Relaxed structures: Be3La2P4

Biaxial strain was applied to Be3La2P4 in the (0001) plane. Positive strain is tensile. Indices refer to the conventional cell of the ordered crystal (P-6m2). The atoms and the rest of the lattice relaxed, so that the only stress is the imposed one.

Be3La2P4 (P-6m2), -0.75% biaxial strain in the (0001) plane, relaxed in PBE (GPAW):
{"group": "P-6m2", "cell": {"a": 7.37, "c": 4.235}, "sites": [["Be", "3j", 0.1594, 0.3189, 0], ["La", "1d", "1/3", "2/3", 0.5], ["La", "1f", "2/3", "1/3", 0.5], ["P", "1a", 0, 0, 0], ["P", "3j", 0.0015, 0.5008, 0]]}
